Relaxed structures: Fm-3m BaO(100) on Pm-3m SrTiO3(100)

5 cells of BaO(100) on 5 of SrTiO3(100), with [03-1] along [012]; the film is strained by +0.0% and +0.0% in the plane and +0.2% along its normal. The learned potential PET-MAD placed the film on the substrate, for up to three pairs of terminations. DFT then relaxed up to 6 Å on each side of the interface, with the rest of the substrate held and the rest of the film rigid, and the same atoms of each slab alone.

The interface (35 Ba, 110 O, 25 Sr and 25 Ti atoms), relaxed in r2SCAN+rVV10:
195
Lattice="3.902 7.804 0 -7.804 3.902 0 0 0 50.4" pbc="T T F"
O -1.954 1.948 6.694
O -5.856 5.85 6.694
O -1.954 5.85 6.694
O 1.948 5.85 6.694
O -1.954 9.752 6.694
Sr -7.8 3.904 6.902
Sr -3.898 3.904 6.902
Sr 0.004 3.904 6.902
Sr -3.898 7.806 6.902
Sr 0.004 7.806 6.902
O -0.001 1.949 8.64
Ti -1.95 1.952 8.595
O -5.854 3.9 8.639
O -1.952 3.9 8.639
O 1.95 3.9 8.639
Ti -5.852 5.854 8.595
O -3.903 5.851 8.64
Ti -1.95 5.854 8.595
O -0.001 5.851 8.64
Ti 1.952 5.854 8.595
O -1.952 7.802 8.639
O 1.95 7.802 8.639
O -3.903 9.753 8.64
Ti -1.95 9.756 8.595
O -0.001 9.753 8.64
O -1.952 1.949 10.605
Sr -7.802 3.903 10.648
Sr -3.9 3.903 10.648
Sr 0.002 3.903 10.648
O -5.854 5.851 10.605
O -1.952 5.851 10.605
O 1.95 5.851 10.605
Sr -3.9 7.805 10.648
Sr 0.002 7.805 10.648
O -1.952 9.753 10.605
O -3.902 1.951 12.541
Ti -1.951 1.951 12.541
O 0 1.951 12.541
O -5.853 3.902 12.541
O -1.951 3.902 12.541
O 1.951 3.902 12.541
Ti -5.853 5.853 12.541
O -3.902 5.853 12.541
Ti -1.951 5.853 12.541
O 0 5.853 12.541
Ti 1.951 5.853 12.541
O -1.951 7.804 12.541
O 1.951 7.804 12.541
O -3.902 9.755 12.541
Ti -1.951 9.755 12.541
Sr 0 0 14.492
O -1.951 1.951 14.492
Sr -3.902 3.902 14.492
Sr 0 3.902 14.492
O -5.853 5.853 14.492
O -1.951 5.853 14.492
O 1.951 5.853 14.492
Sr -3.902 7.804 14.492
Sr 0 7.804 14.492
O -1.951 9.755 14.492
O -3.902 1.951 16.443
Ti -1.951 1.951 16.443
O 0 1.951 16.443
O -5.853 3.902 16.443
O -1.951 3.902 16.443
O 1.951 3.902 16.443
Ti -5.853 5.853 16.443
O -3.902 5.853 16.443
Ti -1.951 5.853 16.443
O 0 5.853 16.443
Ti 1.951 5.853 16.443
O -1.951 7.804 16.443
O 1.951 7.804 16.443
O -3.902 9.755 16.443
Ti -1.951 9.755 16.443
Sr 0 0 18.394
O -1.951 1.951 18.394
Sr -3.902 3.902 18.394
Sr 0 3.902 18.394
O -5.853 5.853 18.394
O -1.951 5.853 18.394
O 1.951 5.853 18.394
Sr -3.902 7.804 18.394
Sr 0 7.804 18.394
O -1.951 9.755 18.394
O -5.876 3.917 20.28
Ti -5.849 5.843 20.28
Ti 1.943 5.834 20.277
O 0.003 5.866 20.307
O -5.837 7.791 20.307
Ti -1.933 9.764 20.281
O -0.005 9.75 20.314
Ti -1.96 1.961 20.422
O 0.004 1.954 20.365
O -1.95 3.903 20.367
Ti -1.931 5.831 20.422
O -3.912 5.856 20.371
O -1.958 7.831 20.397
O 1.958 7.785 20.388
O -3.904 9.757 20.378
O 1.864 5.75 22.245
Sr -0.066 0.075 22.305
O -1.966 1.972 22.333
O -5.868 5.822 22.314
O -1.924 5.837 22.328
Sr -3.837 7.706 22.309
O -1.857 9.91 22.255
Sr -0.003 7.803 22.375
Sr -3.735 3.912 22.535
Sr -0.15 3.864 22.519
Ti 1.992 5.788 23.996
Ti -2.004 9.785 24.008
Ti -5.844 5.828 24.087
O -3.91 9.766 24.053
O 1.982 7.721 24.225
O -1.981 7.923 24.189
O -3.949 5.916 24.335
O 0.06 5.893 24.293
O -0.023 9.756 24.325
O 0.027 1.928 24.378
O -5.886 3.906 24.422
O -5.819 7.813 24.354
O -1.94 3.969 24.507
Ti -2.032 1.798 24.58
Ti -1.841 5.91 24.555
O -2.115 1.544 26.407
O -1.757 6.275 26.361
Ba -4.295 7.314 26.699
Ba -7.279 4.558 26.803
Ba -1.02 9.612 27.05
Ba 1.164 6.255 27.056
Ba -1.821 3.933 27.256
O -3.839 9.845 27.282
O 0.923 3.845 27.436
O -4.702 4.189 27.444
O 1.174 6.458 29.726
O -1.018 9.347 29.731
Ba -3.818 9.841 29.835
O 0.371 0.868 29.925
Ba 0.943 3.548 29.888
Ba -4.655 4.455 29.892
Ba -2.232 1.278 29.979
O -1.871 3.996 29.974
Ba -1.519 6.708 29.96
O -4.116 7.133 29.971
O -2.261 1.264 32.661
O 0.861 3.606 32.661
Ba -1.871 3.996 32.661
O -4.602 4.386 32.661
Ba -7.333 4.776 32.661
Ba 1.251 6.337 32.661
O -1.48 6.727 32.661
Ba -4.212 7.117 32.661
Ba -1.09 9.459 32.661
O -3.822 9.849 32.661
Ba -2.261 1.264 35.426
Ba 0.861 3.606 35.426
O -1.871 3.996 35.426
Ba -4.602 4.386 35.426
O -7.333 4.776 35.426
O 1.251 6.337 35.426
Ba -1.48 6.727 35.426
O -4.212 7.117 35.426
O -1.09 9.459 35.426
Ba -3.822 9.849 35.426
O -2.261 1.264 38.19
O 0.861 3.606 38.19
Ba -1.871 3.996 38.19
O -4.602 4.386 38.19
Ba -7.333 4.776 38.19
Ba 1.251 6.337 38.19
O -1.48 6.727 38.19
Ba -4.212 7.117 38.19
Ba -1.09 9.459 38.19
O -3.822 9.849 38.19
Ba -2.259 1.267 40.968
Ba 0.863 3.608 40.968
O -1.881 3.995 41.026
Ba -4.6 4.388 40.968
O -7.344 4.775 41.026
O 1.24 6.336 41.026
Ba -1.478 6.73 40.968
O -4.223 7.117 41.026
O -1.101 9.458 41.026
Ba -3.819 9.851 40.968
O -2.265 1.25 43.56
O 0.857 3.592 43.56
O -4.606 4.372 43.56
O -1.484 6.713 43.56
O -3.825 9.835 43.56
Ba -1.871 3.992 43.697
Ba -7.334 4.773 43.697
Ba 1.25 6.333 43.697
Ba -4.213 7.114 43.697
Ba -1.091 9.455 43.697

The strained slab of Fm-3m BaO(100) alone (35 Ba and 35 O atoms), relaxed in r2SCAN+rVV10:
70
Lattice="3.902 7.804 0 -7.804 3.902 0 0 0 30.24" pbc="T T F"
Ba -1.864 3.994 6.859
Ba -7.326 4.775 6.858
Ba 1.258 6.335 6.858
Ba -4.205 7.116 6.858
Ba -1.083 9.456 6.858
O -2.27 1.252 6.995
O 0.853 3.593 6.995
O -4.611 4.373 6.995
O -1.489 6.715 6.995
O -3.831 9.835 6.995
O -1.867 3.993 9.504
O -7.33 4.774 9.504
O 1.255 6.334 9.504
O -4.208 7.115 9.504
O -1.086 9.456 9.504
Ba -2.254 1.26 9.584
Ba 0.867 3.603 9.585
Ba -4.595 4.383 9.585
Ba -1.474 6.724 9.585
Ba -3.815 9.846 9.585
O -2.254 1.263 12.36
O 0.867 3.604 12.36
Ba -1.864 3.994 12.36
O -4.596 4.384 12.36
Ba -7.327 4.775 12.36
Ba 1.257 6.335 12.36
O -1.474 6.726 12.36
Ba -4.205 7.116 12.36
Ba -1.084 9.457 12.36
O -3.815 9.847 12.36
Ba -2.254 1.263 15.125
Ba 0.867 3.604 15.125
O -1.864 3.994 15.125
Ba -4.596 4.384 15.125
O -7.327 4.775 15.125
O 1.257 6.335 15.125
Ba -1.474 6.726 15.125
O -4.205 7.116 15.125
O -1.084 9.457 15.125
Ba -3.815 9.847 15.125
O -2.254 1.263 17.889
O 0.867 3.604 17.889
Ba -1.864 3.994 17.889
O -4.596 4.384 17.889
Ba -7.327 4.775 17.889
Ba 1.257 6.335 17.889
O -1.474 6.726 17.889
Ba -4.205 7.116 17.889
Ba -1.084 9.457 17.889
O -3.815 9.847 17.889
Ba -2.252 1.265 20.667
Ba 0.869 3.607 20.667
O -1.875 3.993 20.726
Ba -4.593 4.387 20.667
O -7.338 4.774 20.726
O 1.247 6.335 20.726
Ba -1.472 6.728 20.667
O -4.216 7.115 20.726
O -1.095 9.456 20.726
Ba -3.813 9.85 20.667
O -2.258 1.249 23.259
O 0.863 3.59 23.259
O -4.599 4.37 23.259
O -1.478 6.712 23.259
O -3.819 9.833 23.259
Ba -1.865 3.991 23.396
Ba -7.328 4.771 23.396
Ba 1.257 6.332 23.396
Ba -4.206 7.112 23.396
Ba -1.085 9.453 23.396

The interface (35 Ba, 110 O, 25 Sr and 25 Ti atoms), relaxed in r2SCAN+rVV10:
195
Lattice="3.902 7.804 0 -7.804 3.902 0 0 0 50.4" pbc="T T F"
O -3.856 1.979 6.776
O 0.046 1.979 6.776
O -5.815 3.936 6.77
O -1.913 3.936 6.77
O -3.856 5.881 6.776
O 0.046 5.881 6.776
O -5.815 7.838 6.77
O -1.913 7.838 6.77
O 1.989 7.838 6.77
O -3.856 9.783 6.776
Ti -2.012 1.905 6.864
Ti -5.914 5.807 6.864
Ti -2.012 5.807 6.864
Ti 1.89 5.807 6.864
Ti -2.012 9.709 6.864
Sr -3.937 3.886 8.604
Sr -0.035 3.886 8.604
Sr -3.937 7.788 8.604
Sr -0.035 7.788 8.604
Sr 3.867 7.788 8.604
O -1.932 1.957 8.704
O -5.834 5.859 8.704
O -1.932 5.859 8.704
O 1.97 5.859 8.704
O -1.932 9.761 8.704
Ti -1.994 1.948 10.672
O -3.88 1.952 10.655
O 0.022 1.952 10.655
O -5.825 3.902 10.655
O -1.923 3.902 10.655
Ti -5.896 5.85 10.672
Ti -1.994 5.85 10.672
Ti 1.908 5.85 10.672
O -3.88 5.854 10.655
O 0.022 5.854 10.655
O -5.825 7.804 10.655
O -1.923 7.804 10.655
O 1.979 7.804 10.655
O -3.88 9.755 10.655
Ti -1.994 9.752 10.672
Sr 0 0 12.594
O -1.951 1.951 12.594
Sr -3.902 3.902 12.594
Sr 0 3.902 12.594
O -5.853 5.853 12.594
O -1.951 5.853 12.594
O 1.951 5.853 12.594
Sr -3.902 7.804 12.594
Sr 0 7.804 12.594
O -1.951 9.755 12.594
O -3.902 1.951 14.545
Ti -1.951 1.951 14.545
O 0 1.951 14.545
O -5.853 3.902 14.545
O -1.951 3.902 14.545
O 1.951 3.902 14.545
Ti -5.853 5.853 14.545
O -3.902 5.853 14.545
Ti -1.951 5.853 14.545
O 0 5.853 14.545
Ti 1.951 5.853 14.545
O -1.951 7.804 14.545
O 1.951 7.804 14.545
O -3.902 9.755 14.545
Ti -1.951 9.755 14.545
Sr 0 0 16.496
O -1.951 1.951 16.496
Sr -3.902 3.902 16.496
Sr 0 3.902 16.496
O -5.853 5.853 16.496
O -1.951 5.853 16.496
O 1.951 5.853 16.496
Sr -3.902 7.804 16.496
Sr 0 7.804 16.496
O -1.951 9.755 16.496
O -3.902 1.951 18.447
Ti -1.951 1.951 18.447
O 0 1.951 18.447
O -5.853 3.902 18.447
O -1.951 3.902 18.447
O 1.951 3.902 18.447
Ti -5.853 5.853 18.447
O -3.902 5.853 18.447
Ti -1.951 5.853 18.447
O 0 5.853 18.447
Ti 1.951 5.853 18.447
O -1.951 7.804 18.447
O 1.951 7.804 18.447
O -3.902 9.755 18.447
Ti -1.951 9.755 18.447
Sr -7.791 3.921 20.348
Sr -3.881 7.79 20.349
O -1.941 1.95 20.383
Sr -3.899 3.901 20.351
Sr -0.017 3.883 20.352
O -5.865 5.856 20.386
O -1.95 5.865 20.385
O 1.949 5.855 20.41
Sr -0.017 7.82 20.35
O -1.953 9.745 20.384
O -3.888 1.946 22.314
O -0.001 1.952 22.341
O -5.861 3.889 22.317
O -1.946 3.919 22.315
O -3.918 5.862 22.319
Ti 1.95 5.857 22.339
O -1.951 7.806 22.341
Ti -1.964 1.991 22.409
Ti -5.837 5.817 22.396
Ti -1.984 5.836 22.403
O -0.003 5.84 22.383
O -5.84 7.804 22.38
O 1.937 7.808 22.381
O -3.901 9.77 22.377
Ti -1.908 9.768 22.399
Sr 0.136 3.868 24.089
Sr -0.03 7.683 24.085
Sr 3.796 7.822 24.064
Sr -3.878 7.925 24.066
Sr -3.906 3.919 24.244
O -1.931 2.068 24.302
O -5.885 5.747 24.302
O -2.063 5.881 24.301
O 1.953 5.858 24.328
O -1.842 9.731 24.301
O -3.926 3.957 26.863
Ba 1.935 5.91 27.024
Ba -1.337 3.309 27.098
Ba -6.519 4.626 27.088
Ba -3.265 6.551 27.101
Ba -0.681 9.173 27.085
O -1.28 0.728 27.218
O 1.229 3.296 27.173
O -0.687 6.609 27.188
O -3.256 9.119 27.205
Ba -1.587 0.793 29.802
Ba 1.537 3.235 29.795
O -1.253 3.55 29.754
O -6.588 4.393 29.76
Ba -0.751 6.31 29.798
O -3.505 6.632 29.752
O -0.445 9.101 29.761
Ba -3.193 9.435 29.798
Ba -3.926 3.963 29.89
O 1.927 5.911 29.908
O -1.583 0.845 32.581
O 1.538 3.186 32.581
Ba -1.193 3.577 32.581
O -3.925 3.967 32.581
Ba -6.656 4.357 32.581
Ba 1.928 5.918 32.581
O -0.803 6.308 32.581
Ba -3.534 6.698 32.581
Ba -0.413 9.04 32.581
O -3.144 9.43 32.581
Ba -1.583 0.845 35.346
Ba 1.538 3.186 35.346
O -1.193 3.577 35.346
Ba -3.925 3.967 35.346
O -6.656 4.357 35.346
O 1.928 5.918 35.346
Ba -0.803 6.308 35.346
O -3.534 6.698 35.346
O -0.413 9.04 35.346
Ba -3.144 9.43 35.346
O -1.583 0.845 38.11
O 1.538 3.186 38.11
Ba -1.193 3.577 38.11
O -3.925 3.967 38.11
Ba -6.656 4.357 38.11
Ba 1.928 5.918 38.11
O -0.803 6.308 38.11
Ba -3.534 6.698 38.11
Ba -0.413 9.04 38.11
O -3.144 9.43 38.11
Ba -1.581 0.848 40.888
Ba 1.54 3.189 40.888
O -1.204 3.576 40.946
Ba -3.922 3.969 40.888
O -6.667 4.356 40.946
O 1.918 5.917 40.946
Ba -0.801 6.311 40.888
O -3.545 6.697 40.946
O -0.423 9.039 40.946
Ba -3.142 9.432 40.888
O -1.587 0.831 43.48
O 1.534 3.172 43.48
O -3.928 3.953 43.48
O -0.807 6.294 43.48
O -3.148 9.416 43.48
Ba -1.194 3.573 43.617
Ba -6.657 4.354 43.617
Ba 1.927 5.914 43.617
Ba -3.535 6.695 43.617
Ba -0.414 9.036 43.617
